Relaxed crystal structures

Ag2CdSiSe2S2 (C2), relaxed in r2SCAN:
{"group": "C2", "cell": {"a": 13.061, "b": 5.675, "c": 5.685, "beta": 115.06}, "sites": [["Ag", "4c", 0.2498, 0, 0.2875], ["Cd", "2a", 0, 0.5184, 0], ["Si", "2b", 0, 0.0255, 0.5], ["Se", "4c", 0.1207, 0.7959, 0.8344], ["S", "4c", 0.1065, 0.2337, 0.3819]]}

Ag2CdSiSe2S2 (Pc), relaxed in r2SCAN:
{"group": "Pn", "cell": {"a": 8.2, "b": 6.971, "c": 6.715, "beta": 90.05}, "sites": [["Ag", "2a", 0, 0.8693, 0], ["Ag", "2a", 0.7568, 0.2984, 0.9939], ["Cd", "2a", 0.2658, 0.3092, 0.9886], ["Si", "2a", 0.5084, 0.8237, -0.0066], ["S", "2a", 0.5108, 0.8129, 0.311], ["S", "2a", 0.0096, 0.8902, 0.3789], ["Se", "2a", 0.2374, 0.329, 0.3819], ["Se", "2a", 0.7752, 0.3218, 0.3837]]}

Cu2HgSiTe3S (Cm), relaxed in r2SCAN:
{"group": "Cm", "cell": {"a": 8.464, "b": 8.506, "c": 7.04, "beta": 125.87}, "sites": [["Cu", "4b", 0, 0.2235, 0], ["Hg", "2a", 0.5036, 0, 0.4805], ["Si", "2a", 0.0079, 0, 0.4545], ["Te", "2a", 0.6355, 0, 0.1909], ["Te", "4b", 0.1297, 0.2253, 0.7466], ["S", "2a", 0.0978, 0, 0.2235]]}

Ga2SiTe (P-4m2), relaxed in r2SCAN:
{"group": "P-4m2", "cell": {"a": 4.181, "c": 5.892}, "sites": [["Si", "1a", 0, 0, 0], ["Te", "1c", 0.5, 0.5, 0.5], ["Ga", "2g", 0, 0.5, 0.2039]]}

CdSiP2 (P-4m2), relaxed in r2SCAN:
{"group": "P-4m2", "cell": {"a": 3.781, "c": 5.945}, "sites": [["Si", "1a", 0, 0, 0], ["Cd", "1c", 0.5, 0.5, 0.5], ["P", "2g", 0, 0.5, 0.2169]]}
